Relaxed structures from a DFT study of these cases:
- tetrakis(ethylmethylamido)hafnium adsorbed on a full inhibitor layer of aniline (bound by aniline → C6H6N* + ½ H2; 1.9 per nm²), less one molecule per cell, on bare Ru(0001)
- the reaction Hf(NEtMe)4 → Hf(NEtMe)3* + NEtMe* (Hf(NEtMe)4 = tetrakis(ethylmethylamido)hafnium) at a full inhibitor layer of aniline (bound by aniline → C6H6N* + ½ H2; 1.9 per nm²) on bare Ru(0001)
- the reaction Hf(NEtMe)4 → C12H31HfN4* + H* (by C-H scission; Hf(NEtMe)4 = tetrakis(ethylmethylamido)hafnium) at a full inhibitor layer of aniline (bound by aniline → C6H6N* + ½ H2; 1.9 per nm²), less one molecule per cell, on bare Ru(0001)
- the reaction Hf(NEtMe)4 → C12H31HfN4* + H* (by C-H scission; Hf(NEtMe)4 = tetrakis(ethylmethylamido)hafnium) at a full inhibitor layer of aniline (bound by aniline → C6H6N* + ½ H2; 1.9 per nm²) on bare Ru(0001)
- the reaction [C6H5N]H* + Hf(NEtMe)4 → [C6H5N]Hf(NEtMe)3* + HNEtMe (Hf(NEtMe)4 = tetrakis(ethylmethylamido)hafnium) at a full inhibitor layer of aniline (bound by aniline → C6H6N* + ½ H2; 1.9 per nm²) on bare Ru(0001)
- tetrakis(ethylmethylamido)hafnium adsorbed on a full inhibitor layer of aniline (bound by aniline → C6H6N* + ½ H2; 1.9 per nm²) on bare Ru(0001)

They can include metastable forms and reference structures, such as a clean host or a free molecule. Learned potentials proposed many of the starting structures, and made any amorphous part.

A slab (C30H50HfN7Ru100), relaxed in r2SCAN+rVV10 with the first 50 atoms held:
188
Lattice="13.485 0 0 -6.7425 11.6784 0 0 0 30" pbc="T T F"
Ru 0 1.557 6
Ru 2.697 1.557 6
Ru 5.394 1.557 6
Ru 8.091 1.557 6
Ru 10.788 1.557 6
Ru -1.349 3.893 6
Ru 1.348 3.893 6
Ru 4.045 3.893 6
Ru 6.742 3.893 6
Ru 9.439 3.893 6
Ru -2.697 6.229 6
Ru 0 6.229 6
Ru 2.697 6.229 6
Ru 5.394 6.229 6
Ru 8.091 6.229 6
Ru -4.046 8.564 6
Ru -1.349 8.564 6
Ru 1.348 8.564 6
Ru 4.045 8.564 6
Ru 6.742 8.564 6
Ru -5.394 10.9 6
Ru -2.697 10.9 6
Ru 0 10.9 6
Ru 2.697 10.9 6
Ru 5.394 10.9 6
Ru 1.348 0.779 8.126
Ru 4.045 0.779 8.126
Ru 6.742 0.779 8.126
Ru 9.439 0.779 8.126
Ru 12.136 0.779 8.126
Ru 0 3.114 8.126
Ru 2.697 3.114 8.126
Ru 5.394 3.114 8.126
Ru 8.091 3.114 8.126
Ru 10.788 3.114 8.126
Ru -1.349 5.45 8.126
Ru 1.348 5.45 8.126
Ru 4.045 5.45 8.126
Ru 6.742 5.45 8.126
Ru 9.439 5.45 8.126
Ru -2.697 7.786 8.126
Ru 0 7.786 8.126
Ru 2.697 7.786 8.126
Ru 5.394 7.786 8.126
Ru 8.091 7.786 8.126
Ru -4.046 10.121 8.126
Ru -1.349 10.121 8.126
Ru 1.348 10.121 8.126
Ru 4.045 10.121 8.126
Ru 6.742 10.121 8.126
Ru 2.687 1.563 10.243
Ru -1.341 3.894 10.237
Ru 4.05 3.891 10.242
Ru 6.745 3.88 10.242
Ru 9.435 3.899 10.242
Ru 5.399 6.223 10.22
Ru -1.346 8.557 10.238
Ru 4.037 8.564 10.248
Ru 6.744 8.555 10.249
Ru -5.38 10.912 10.249
Ru -2.69 10.902 10.226
Ru 2.702 10.893 10.246
Ru 5.386 10.908 10.243
Ru 5.395 1.546 10.263
Ru -0.012 1.564 10.275
Ru 8.086 1.555 10.253
Ru 10.804 1.56 10.252
Ru 1.34 3.898 10.251
Ru -2.704 6.232 10.263
Ru -0.002 6.214 10.262
Ru 2.695 6.232 10.257
Ru 8.086 6.232 10.275
Ru -4.043 8.562 10.264
Ru 1.348 8.565 10.253
Ru -0.003 10.909 10.266
Ru 1.365 0.788 12.288
Ru 4.021 0.834 12.332
Ru 9.409 0.783 12.263
Ru 2.708 3.122 12.266
Ru 5.407 3.122 12.289
Ru 8.118 3.093 12.268
Ru 10.775 3.109 12.316
Ru 4.045 5.44 12.323
Ru 1.373 5.487 12.348
Ru 9.451 5.453 12.293
Ru -2.685 7.793 12.292
Ru 0.032 7.809 12.272
Ru 2.661 7.832 12.294
Ru 5.389 7.789 12.286
Ru -4.041 10.129 12.318
Ru -1.306 10.088 12.346
Ru 1.383 10.088 12.284
Ru 6.766 10.131 12.258
Ru 12.107 0.688 12.353
Ru 6.77 0.801 12.366
Ru 0.039 3.084 12.387
Ru 6.779 5.39 12.35
Ru -1.375 5.508 12.362
Ru 8.097 7.787 12.36
Ru 4.078 10.154 12.355
N 4.764 11.196 14.114
H 6.628 10.123 14.345
C 2.958 0.053 14.418
C -1.016 2.652 14.396
C -2.398 4.742 14.367
C 5.66 4.666 14.409
C 0.12 4.907 14.445
C 4.251 6.679 14.411
C 6.739 6.918 14.44
C 5.422 7.526 14.409
C -2.578 9.593 14.432
C 5.452 0.052 14.458
H 9.736 0.608 14.457
C 4.196 0.779 14.466
N 6.609 0.773 14.518
C 11.152 3.285 14.464
C 0.192 3.452 14.519
C 4.348 5.261 14.471
C -1.19 5.541 14.503
C 6.839 5.478 14.493
N 1.282 5.598 14.51
N 7.841 7.726 14.506
C -3.827 10.298 14.47
C -1.316 10.278 14.493
H 2.049 0.594 14.692
H 12.535 1.633 14.744
H 5.767 3.61 14.677
H 10.15 5.218 14.662
H 1.079 6.584 14.685
H 3.31 7.135 14.713
H -2.595 8.536 14.707
H 7.38 0.159 14.78
H 8.643 7.17 14.805
H 4.214 1.781 14.882
H 10.311 2.727 14.857
H 1.117 3.021 14.884
H 3.505 4.698 14.854
H 7.755 5.047 14.877
H -1.239 6.56 14.868
H 5.323 8.495 14.872
H -4.696 9.783 14.866
H -0.449 9.767 14.905
C 5.917 10.767 14.902
C 10.467 0.003 15.033
H 2.464 9.938 15.016
H 6.492 11.623 15.285
H 10.915 0.688 15.772
H 5.63 10.161 15.772
C 2.968 10.575 15.754
H 9.032 3.865 15.853
H 3.632 9.945 16.35
H 2.222 11 16.432
H -2.736 6.693 16.526
Hf -1.253 3.904 16.639
H -0.296 7.48 16.676
H 7.347 2.398 16.775
H 8.916 1.614 16.938
H 1.501 2.608 16.864
C 9.013 3.771 16.94
H 1.055 0.912 16.975
H 1.666 6.055 17.194
C 8.313 2.458 17.282
H 8.41 4.615 17.313
N 10.369 3.887 17.447
C -2.297 7.152 17.416
H -2.514 8.222 17.379
C 0.962 1.886 17.488
N -0.371 5.544 17.503
C -0.795 6.934 17.502
N -0.442 2.269 17.562
H 1.397 4.438 17.839
H 12.463 0.261 17.878
C 1.033 5.466 17.873
H 11.198 1.465 18.169
C 12.264 1.268 18.277
H -2.803 6.728 18.283
H 8.148 2.347 18.355
H -0.429 7.416 18.421
H 2.733 1.595 18.69
C 1.669 1.794 18.838
C 10.388 4.029 18.899
H 1.196 5.837 18.896
H 9.749 4.864 19.223
H 12.495 1.243 19.35
H -2.083 4.232 19.255
H 1.265 0.988 19.45
H 1.564 2.728 19.393
H 10.038 3.124 19.41

A slab (C30H50HfN7Ru100), relaxed in r2SCAN+rVV10 with the first 50 atoms held:
188
Lattice="13.485 0 0 -6.7425 11.6784 0 0 0 30" pbc="T T F"
Ru 0 1.557 6
Ru 2.697 1.557 6
Ru 5.394 1.557 6
Ru 8.091 1.557 6
Ru 10.788 1.557 6
Ru -1.349 3.893 6
Ru 1.348 3.893 6
Ru 4.045 3.893 6
Ru 6.742 3.893 6
Ru 9.439 3.893 6
Ru -2.697 6.229 6
Ru 0 6.229 6
Ru 2.697 6.229 6
Ru 5.394 6.229 6
Ru 8.091 6.229 6
Ru -4.046 8.564 6
Ru -1.349 8.564 6
Ru 1.348 8.564 6
Ru 4.045 8.564 6
Ru 6.742 8.564 6
Ru -5.394 10.9 6
Ru -2.697 10.9 6
Ru 0 10.9 6
Ru 2.697 10.9 6
Ru 5.394 10.9 6
Ru 1.348 0.779 8.126
Ru 4.045 0.779 8.126
Ru 6.742 0.779 8.126
Ru 9.439 0.779 8.126
Ru 12.136 0.779 8.126
Ru 0 3.114 8.126
Ru 2.697 3.114 8.126
Ru 5.394 3.114 8.126
Ru 8.091 3.114 8.126
Ru 10.788 3.114 8.126
Ru -1.349 5.45 8.126
Ru 1.348 5.45 8.126
Ru 4.045 5.45 8.126
Ru 6.742 5.45 8.126
Ru 9.439 5.45 8.126
Ru -2.697 7.786 8.126
Ru 0 7.786 8.126
Ru 2.697 7.786 8.126
Ru 5.394 7.786 8.126
Ru 8.091 7.786 8.126
Ru -4.046 10.121 8.126
Ru -1.349 10.121 8.126
Ru 1.348 10.121 8.126
Ru 4.045 10.121 8.126
Ru 6.742 10.121 8.126
Ru 2.685 1.562 10.243
Ru 10.804 1.557 10.25
Ru -1.341 3.895 10.235
Ru 4.05 3.891 10.242
Ru 6.744 3.881 10.243
Ru 9.437 3.897 10.245
Ru 5.398 6.223 10.221
Ru -1.346 8.556 10.237
Ru 4.037 8.564 10.249
Ru -2.693 10.902 10.225
Ru 2.701 10.893 10.247
Ru 5.385 10.907 10.244
Ru 5.394 1.547 10.264
Ru -0.013 1.561 10.272
Ru 8.087 1.554 10.252
Ru 1.337 3.898 10.257
Ru -2.703 6.232 10.263
Ru -0.001 6.216 10.259
Ru 2.696 6.231 10.257
Ru 8.086 6.231 10.273
Ru -4.045 8.563 10.262
Ru 1.348 8.565 10.253
Ru 6.743 8.554 10.25
Ru -5.382 10.912 10.251
Ru -0.003 10.909 10.266
Ru 1.36 0.792 12.293
Ru 4.022 0.832 12.327
Ru 9.409 0.785 12.263
Ru 2.705 3.12 12.267
Ru 5.407 3.123 12.292
Ru 8.116 3.09 12.268
Ru 10.776 3.113 12.31
Ru 4.046 5.44 12.322
Ru 1.374 5.484 12.347
Ru 9.455 5.454 12.294
Ru -2.688 7.801 12.289
Ru 0.035 7.812 12.272
Ru 2.661 7.831 12.294
Ru 5.391 7.786 12.289
Ru -4.044 10.129 12.319
Ru -1.309 10.089 12.338
Ru 1.382 10.089 12.284
Ru 6.764 10.132 12.259
Ru 12.105 0.688 12.356
Ru 6.767 0.799 12.367
Ru 0.035 3.093 12.37
Ru 6.783 5.387 12.353
Ru -1.374 5.518 12.371
Ru 8.095 7.786 12.358
Ru 4.074 10.154 12.358
N 4.751 11.206 14.116
C -2.433 4.843 14.338
C 2.938 0.039 14.421
H 9.739 0.645 14.441
C -1.115 2.721 14.441
C 5.669 4.64 14.405
C 0.093 4.925 14.439
C 4.26 6.654 14.419
C 6.75 6.89 14.442
C 5.432 7.5 14.41
C -2.606 9.575 14.436
H 6.589 10.095 14.35
C 5.432 0.03 14.453
N 6.592 0.745 14.514
C 4.179 0.761 14.461
C 11.075 3.385 14.454
C 0.122 3.466 14.505
C 4.357 5.237 14.47
C 6.852 5.449 14.498
C -1.196 5.602 14.51
N 1.279 5.582 14.513
N 7.847 7.707 14.503
C -3.85 10.285 14.476
C -1.341 10.256 14.486
H 10.127 5.349 14.633
H 2.031 0.584 14.695
H 5.773 3.582 14.668
H 1.104 6.578 14.659
H 3.321 7.11 14.725
H -2.63 8.518 14.712
H 7.359 0.124 14.772
H 12.398 1.691 14.762
H 3.513 4.67 14.844
H -1.222 6.631 14.849
H 8.656 7.158 14.795
H 4.201 1.762 14.88
H 10.219 2.869 14.865
H 1.02 3.016 14.914
H 7.769 5.009 14.881
H 5.338 8.466 14.879
H -0.473 9.743 14.891
H -4.725 9.77 14.856
C 5.899 10.764 14.905
C 10.456 0.03 15.027
H 2.413 9.993 15.012
H 6.498 11.613 15.261
C 2.931 10.621 15.748
H 10.898 0.717 15.769
H 8.579 2.21 15.8
H 5.603 10.178 15.785
H 3.579 9.976 16.346
H 2.196 11.071 16.423
H 7.282 3.044 16.632
H 9.289 4.489 16.626
Hf -1.358 4.144 16.682
H -0.074 1.476 16.804
C 8.27 2.602 16.771
H 0.356 6.56 16.773
H -0.878 7.828 16.754
H 1.632 1.933 16.983
H 9.448 6.896 16.955
C 9.238 3.641 17.326
C -0.491 6.974 17.331
H -3.028 8.278 17.393
H 8.155 1.757 17.453
C 0.637 1.999 17.452
N 10.598 3.182 17.594
N -1.493 5.954 17.591
N 0.228 3.373 17.668
C -3.529 7.391 17.787
H 10.211 1.209 18.296
H 8.81 4.059 18.252
H -0.092 7.374 18.274
H 0.679 1.429 18.389
H 2.118 3.756 18.489
H 1.021 5.127 18.48
C -2.552 6.436 18.467
H -4.295 7.729 18.489
C 10.656 2.16 18.621
C 1.069 4.049 18.649
H 11.693 1.969 18.897
H -3.097 5.573 18.856
H -2.098 6.938 19.335
H 10.118 2.479 19.526
C 0.658 3.756 20.087
H 0.688 2.687 20.305
H -0.361 4.111 20.26
H 1.323 4.259 20.793

A slab (C18H18N3Ru100), relaxed in r2SCAN+rVV10 with the first 50 atoms held:
139
Lattice="13.485 0 0 -6.7425 11.6784 0 0 0 22.5" pbc="T T F"
Ru 0 1.557 6
Ru 2.697 1.557 6
Ru 5.394 1.557 6
Ru 8.091 1.557 6
Ru 10.788 1.557 6
Ru -1.349 3.893 6
Ru 1.348 3.893 6
Ru 4.045 3.893 6
Ru 6.742 3.893 6
Ru 9.439 3.893 6
Ru -2.697 6.229 6
Ru 0 6.229 6
Ru 2.697 6.229 6
Ru 5.394 6.229 6
Ru 8.091 6.229 6
Ru -4.046 8.564 6
Ru -1.349 8.564 6
Ru 1.348 8.564 6
Ru 4.045 8.564 6
Ru 6.742 8.564 6
Ru -5.394 10.9 6
Ru -2.697 10.9 6
Ru 0 10.9 6
Ru 2.697 10.9 6
Ru 5.394 10.9 6
Ru 1.348 0.779 8.126
Ru 4.045 0.779 8.126
Ru 6.742 0.779 8.126
Ru 9.439 0.779 8.126
Ru 12.136 0.779 8.126
Ru 0 3.114 8.126
Ru 2.697 3.114 8.126
Ru 5.394 3.114 8.126
Ru 8.091 3.114 8.126
Ru 10.788 3.114 8.126
Ru -1.349 5.45 8.126
Ru 1.348 5.45 8.126
Ru 4.045 5.45 8.126
Ru 6.742 5.45 8.126
Ru 9.439 5.45 8.126
Ru -2.697 7.786 8.126
Ru 0 7.786 8.126
Ru 2.697 7.786 8.126
Ru 5.394 7.786 8.126
Ru 8.091 7.786 8.126
Ru -4.046 10.121 8.126
Ru -1.349 10.121 8.126
Ru 1.348 10.121 8.126
Ru 4.045 10.121 8.126
Ru 6.742 10.121 8.126
Ru 2.69 1.562 10.238
Ru 8.097 1.553 10.248
Ru -1.351 3.893 10.226
Ru 1.346 3.902 10.248
Ru 4.053 3.894 10.25
Ru 6.744 3.883 10.247
Ru 5.397 6.228 10.225
Ru -1.345 8.557 10.241
Ru 4.04 8.565 10.246
Ru 6.746 8.563 10.248
Ru -2.693 10.901 10.226
Ru 5.399 1.548 10.261
Ru -0.005 1.553 10.255
Ru 10.798 1.554 10.256
Ru 9.44 3.899 10.251
Ru -2.706 6.232 10.261
Ru 0.005 6.219 10.268
Ru 2.698 6.233 10.263
Ru 8.083 6.233 10.275
Ru -4.043 8.565 10.263
Ru 1.349 8.565 10.258
Ru -5.388 10.904 10.256
Ru -0.002 10.907 10.264
Ru 2.7 10.909 10.258
Ru 5.398 10.9 10.259
Ru 12.149 0.721 12.314
Ru 1.343 0.777 12.295
Ru 4.029 0.832 12.32
Ru 9.447 0.751 12.292
Ru 0.034 3.085 12.314
Ru 2.703 3.122 12.267
Ru 5.409 3.114 12.291
Ru 8.113 3.089 12.271
Ru 10.772 3.1 12.339
Ru 4.049 5.439 12.321
Ru 6.778 5.398 12.347
Ru -1.363 5.492 12.339
Ru 9.447 5.455 12.296
Ru -2.679 7.784 12.29
Ru 0.035 7.804 12.282
Ru 2.662 7.837 12.304
Ru 5.39 7.821 12.309
Ru -4.046 10.131 12.317
Ru -1.314 10.086 12.343
Ru 1.398 10.106 12.293
Ru 4.036 10.157 12.298
Ru 6.721 10.156 12.285
Ru 6.778 0.8 12.36
Ru 1.364 5.462 12.36
Ru 8.106 7.793 12.353
C 2.943 0.05 14.41
C 5.439 0.061 14.445
C -1.221 2.537 14.415
C 0.024 3.256 14.445
C 0.008 4.708 14.445
C 5.578 4.79 14.429
C 4.302 6.892 14.419
C 6.793 6.967 14.445
C 5.518 7.66 14.44
C -2.585 9.598 14.448
C 4.178 0.782 14.451
N 6.592 0.787 14.493
C 11.002 3.212 14.49
C -2.484 4.644 14.454
C -1.264 5.4 14.493
N 1.2 5.365 14.497
C 4.309 5.463 14.472
C 6.81 5.518 14.496
N 7.935 7.71 14.489
C -3.835 10.298 14.472
C -1.326 10.287 14.492
H 2.03 0.582 14.684
H 12.284 1.48 14.685
H 5.613 3.732 14.699
H 10.083 5.155 14.745
H 3.38 7.405 14.696
H -2.598 8.543 14.727
H 7.373 0.194 14.773
H 1.042 6.34 14.759
H 8.715 7.114 14.766
H -4.713 9.785 14.847
H 4.192 1.782 14.87
H 10.147 2.689 14.904
H 0.902 2.786 14.875
H 3.428 4.955 14.85
H 7.69 5.029 14.903
H -1.273 6.405 14.904
H 5.506 8.66 14.862
H -0.455 9.783 14.899

A slab (C30H50HfN7Ru100), relaxed in r2SCAN+rVV10 with the first 50 atoms held:
188
Lattice="13.485 0 0 -6.7425 11.6784 0 0 0 30" pbc="T T F"
Ru 0 1.557 6
Ru 2.697 1.557 6
Ru 5.394 1.557 6
Ru 8.091 1.557 6
Ru 10.788 1.557 6
Ru -1.349 3.893 6
Ru 1.348 3.893 6
Ru 4.045 3.893 6
Ru 6.742 3.893 6
Ru 9.439 3.893 6
Ru -2.697 6.229 6
Ru 0 6.229 6
Ru 2.697 6.229 6
Ru 5.394 6.229 6
Ru 8.091 6.229 6
Ru -4.046 8.564 6
Ru -1.349 8.564 6
Ru 1.348 8.564 6
Ru 4.045 8.564 6
Ru 6.742 8.564 6
Ru -5.394 10.9 6
Ru -2.697 10.9 6
Ru 0 10.9 6
Ru 2.697 10.9 6
Ru 5.394 10.9 6
Ru 1.348 0.779 8.126
Ru 4.045 0.779 8.126
Ru 6.742 0.779 8.126
Ru 9.439 0.779 8.126
Ru 12.136 0.779 8.126
Ru 0 3.114 8.126
Ru 2.697 3.114 8.126
Ru 5.394 3.114 8.126
Ru 8.091 3.114 8.126
Ru 10.788 3.114 8.126
Ru -1.349 5.45 8.126
Ru 1.348 5.45 8.126
Ru 4.045 5.45 8.126
Ru 6.742 5.45 8.126
Ru 9.439 5.45 8.126
Ru -2.697 7.786 8.126
Ru 0 7.786 8.126
Ru 2.697 7.786 8.126
Ru 5.394 7.786 8.126
Ru 8.091 7.786 8.126
Ru -4.046 10.121 8.126
Ru -1.349 10.121 8.126
Ru 1.348 10.121 8.126
Ru 4.045 10.121 8.126
Ru 6.742 10.121 8.126
Ru 2.69 1.563 10.235
Ru 8.092 1.553 10.245
Ru -1.346 3.893 10.228
Ru 1.348 3.902 10.249
Ru 9.438 3.898 10.244
Ru 5.396 6.228 10.222
Ru -1.345 8.555 10.238
Ru 4.04 8.565 10.238
Ru 6.747 8.563 10.248
Ru -2.694 10.906 10.219
Ru 5.417 1.543 10.278
Ru -0.002 1.555 10.252
Ru 10.799 1.556 10.254
Ru 4.056 3.888 10.252
Ru 6.743 3.878 10.252
Ru -2.707 6.231 10.261
Ru 0.005 6.217 10.266
Ru 2.699 6.233 10.261
Ru 8.084 6.231 10.274
Ru -4.045 8.56 10.26
Ru 1.35 8.565 10.256
Ru -5.39 10.905 10.253
Ru 0.008 10.924 10.266
Ru 2.7 10.914 10.255
Ru 5.401 10.901 10.26
Ru 12.148 0.724 12.309
Ru 1.354 0.776 12.299
Ru 4.025 0.823 12.31
Ru 9.446 0.764 12.29
Ru 0.038 3.083 12.333
Ru 2.706 3.12 12.27
Ru 5.421 3.106 12.305
Ru 8.103 3.079 12.278
Ru 10.783 3.106 12.33
Ru 4.056 5.432 12.317
Ru 6.775 5.403 12.332
Ru 9.44 5.442 12.295
Ru -1.363 5.497 12.333
Ru -2.686 7.79 12.291
Ru 0.029 7.805 12.277
Ru 2.669 7.833 12.293
Ru 5.384 7.827 12.315
Ru 8.104 7.787 12.349
Ru -4.054 10.114 12.326
Ru -1.326 10.093 12.294
Ru 1.386 10.104 12.291
Ru 4.05 10.161 12.289
Ru 6.721 10.158 12.283
Ru 1.371 5.479 12.359
Ru 6.815 0.784 12.528
C 2.836 0.107 14.387
C 4.122 0.745 14.418
C -1.078 2.572 14.428
C -2.442 4.622 14.439
C 5.544 4.834 14.438
C 4.308 6.959 14.407
C 6.794 6.99 14.438
C 5.534 7.707 14.447
C -2.861 9.565 14.403
C -1.544 10.164 14.416
C -1.412 11.61 14.394
N 6.568 0.52 14.547
C 11.11 3.192 14.466
C 0.124 3.342 14.468
C 0.044 4.793 14.454
C -1.257 5.431 14.488
N 1.207 5.493 14.507
C 4.29 5.527 14.469
C 6.786 5.545 14.477
N 7.954 7.703 14.488
C -4.042 10.36 14.476
H 1.966 0.708 14.67
H 12.471 1.52 14.699
H 5.557 3.777 14.717
H 10.099 5.089 14.723
H 1.008 6.471 14.723
H 3.387 7.477 14.682
H -2.942 8.518 14.702
H 9.288 0.303 14.847
H 3.397 5.046 14.849
H 8.716 7.078 14.753
H -0.722 9.602 14.848
H 1.813 9.773 14.833
H -4.956 9.912 14.845
H 4.221 1.724 14.867
H 10.276 2.635 14.874
H 1.034 2.92 14.882
H 7.673 5.054 14.858
H -1.314 6.437 14.894
H 5.548 8.706 14.87
H 3.577 9.86 14.913
H 7.765 2.944 15.505
C 2.65 10.084 15.467
N 2.544 11.51 15.766
H 11.376 0.1 15.862
H 3.672 3.194 16.136
H 0.485 8.826 16.312
H 9.102 3.659 16.426
H 2.627 9.509 16.391
C 10.493 0.283 16.492
C 8.087 3.236 16.519
Hf 7.05 0.513 16.608
H 10.397 1.357 16.647
H 7.425 4.057 16.835
H 3.215 0.37 16.998
H -1.886 8.696 17.015
C 3.574 3.081 17.219
N 5.183 1.129 17.343
N 8.063 2.098 17.41
H 2.677 2.492 17.417
C 0.238 8.992 17.365
H -2.299 10.846 17.376
H -1.004 7.224 17.454
C 4.115 0.184 17.6
H 3.413 4.078 17.635
N 0.271 10.414 17.642
H 5.672 3.123 17.677
C -1.094 8.296 17.651
H 4.265 10.231 17.713
C 4.827 2.45 17.834
C 3.927 11.262 17.829
H 1.029 8.482 17.943
H 11.418 0.11 18.423
H 2.991 11.248 18.39
H 9.707 2.769 18.517
H 3.801 0.214 18.658
C 8.692 2.366 18.686
H -1.403 8.415 18.69
H 4.667 2.405 18.929
H 7.77 4.297 19.11
C 0.201 10.695 19.067
H 8.828 1.42 19.219
H 6.997 0.097 19.253
H -0.738 10.358 19.527
C 7.925 3.329 19.591
H 1.033 10.226 19.616
H 6.948 2.918 19.847
H 8.48 3.504 20.515

A slab (C27H41HfN6Ru100), relaxed in r2SCAN+rVV10 with the first 50 atoms held:
175
Lattice="13.485 0 0 -6.7425 11.6784 0 0 0 30" pbc="T T F"
Ru 0 1.557 6
Ru 2.697 1.557 6
Ru 5.394 1.557 6
Ru 8.091 1.557 6
Ru 10.788 1.557 6
Ru -1.349 3.893 6
Ru 1.348 3.893 6
Ru 4.045 3.893 6
Ru 6.742 3.893 6
Ru 9.439 3.893 6
Ru -2.697 6.229 6
Ru 0 6.229 6
Ru 2.697 6.229 6
Ru 5.394 6.229 6
Ru 8.091 6.229 6
Ru -4.046 8.564 6
Ru -1.349 8.564 6
Ru 1.348 8.564 6
Ru 4.045 8.564 6
Ru 6.742 8.564 6
Ru -5.394 10.9 6
Ru -2.697 10.9 6
Ru 0 10.9 6
Ru 2.697 10.9 6
Ru 5.394 10.9 6
Ru 1.348 0.779 8.126
Ru 4.045 0.779 8.126
Ru 6.742 0.779 8.126
Ru 9.439 0.779 8.126
Ru 12.136 0.779 8.126
Ru 0 3.114 8.126
Ru 2.697 3.114 8.126
Ru 5.394 3.114 8.126
Ru 8.091 3.114 8.126
Ru 10.788 3.114 8.126
Ru -1.349 5.45 8.126
Ru 1.348 5.45 8.126
Ru 4.045 5.45 8.126
Ru 6.742 5.45 8.126
Ru 9.439 5.45 8.126
Ru -2.697 7.786 8.126
Ru 0 7.786 8.126
Ru 2.697 7.786 8.126
Ru 5.394 7.786 8.126
Ru 8.091 7.786 8.126
Ru -4.046 10.121 8.126
Ru -1.349 10.121 8.126
Ru 1.348 10.121 8.126
Ru 4.045 10.121 8.126
Ru 6.742 10.121 8.126
Ru 2.688 1.563 10.234
Ru 8.098 1.551 10.247
Ru -1.349 3.893 10.224
Ru 1.347 3.903 10.247
Ru 4.054 3.89 10.249
Ru 6.744 3.879 10.247
Ru 9.438 3.899 10.244
Ru 5.396 6.228 10.222
Ru -1.347 8.554 10.237
Ru 4.04 8.564 10.248
Ru 6.746 8.562 10.247
Ru -2.698 10.903 10.219
Ru 5.41 1.543 10.274
Ru 10.797 1.549 10.252
Ru -0.006 1.551 10.251
Ru -2.706 6.232 10.259
Ru 0.005 6.218 10.266
Ru 2.696 6.234 10.264
Ru 8.083 6.232 10.272
Ru -4.044 8.561 10.263
Ru 1.35 8.567 10.259
Ru -5.392 10.901 10.257
Ru 0.004 10.914 10.268
Ru 2.696 10.912 10.259
Ru 5.397 10.898 10.262
Ru 12.148 0.724 12.309
Ru 1.343 0.772 12.299
Ru 4.018 0.83 12.304
Ru 9.438 0.765 12.297
Ru 0.035 3.082 12.318
Ru 2.7 3.12 12.265
Ru 5.412 3.112 12.298
Ru 8.113 3.083 12.272
Ru 10.775 3.101 12.325
Ru 4.051 5.434 12.319
Ru 6.779 5.393 12.335
Ru 9.445 5.448 12.292
Ru -1.363 5.493 12.333
Ru -2.683 7.786 12.291
Ru 0.03 7.806 12.28
Ru 2.656 7.831 12.299
Ru 5.394 7.812 12.308
Ru -4.061 10.119 12.329
Ru -1.328 10.095 12.301
Ru 1.381 10.105 12.298
Ru 4.037 10.15 12.312
Ru 6.72 10.154 12.285
Ru 6.786 0.795 12.438
Ru 1.365 5.469 12.361
Ru 8.105 7.781 12.352
C 5.308 0.047 14.376
C 2.809 0.055 14.402
C 4.053 0.778 14.43
C -1.17 2.548 14.412
C -2.461 4.639 14.432
C 0.029 4.733 14.448
C 5.586 4.752 14.42
C 4.326 6.859 14.404
C 6.814 6.921 14.44
C 5.546 7.623 14.434
C -2.744 9.588 14.425
C -1.47 10.265 14.419
N 6.492 0.719 14.496
C 11.041 3.206 14.462
C 0.062 3.281 14.454
C -1.252 5.41 14.487
N 1.212 5.402 14.506
C 4.322 5.43 14.468
C 6.821 5.477 14.485
N 7.96 7.658 14.493
H 3.702 9.809 14.484
C -3.976 10.306 14.49
H 1.9 0.597 14.682
H 12.346 1.492 14.686
H 5.613 3.69 14.682
H 10.095 5.138 14.71
H 3.406 7.369 14.679
H -2.758 8.538 14.722
H 3.436 4.933 14.847
H 1.038 6.377 14.754
H 8.737 7.052 14.756
H -4.862 9.796 14.846
H 4.083 1.776 14.856
H 10.193 2.666 14.871
H 0.951 2.825 14.878
H 7.709 4.984 14.865
H -1.275 6.417 14.896
H 5.549 8.615 14.869
H -0.609 9.76 14.851
H 3.773 11.434 15.174
H 1.759 8.322 15.301
C 3.549 10.394 15.434
N 2.208 10.265 15.928
Hf 7.815 0.291 16.011
H 7.442 3.107 16.128
H 4.315 10.053 16.146
C 1.793 8.909 16.238
H 9.009 3.903 16.344
H 0.762 8.953 16.607
N 8.989 1.82 16.724
C 8.347 3.12 16.747
H -2.088 11.409 16.696
H 3.686 8.068 16.935
H 10.925 2.567 17.011
H 10.747 0.831 17.227
C 2.655 8.191 17.271
C 10.261 1.792 17.428
H 2.255 7.192 17.46
N -0.164 11.458 17.54
C -1.593 11.254 17.652
H 8.041 3.44 17.752
H -1.821 10.228 17.984
H 2.666 8.744 18.213
H 4.685 0.261 18.371
H 1.608 11.208 18.617
C 0.526 11.212 18.803
C 10.181 1.997 18.94
H 9.709 2.946 19.196
H 0.282 10.197 19.16
H 9.616 1.198 19.42
H 11.187 2.006 19.365
H 7.175 1.558 19.551
C 6.955 0.547 19.899
H 5.907 0.507 20.196
H 7.557 0.35 20.789
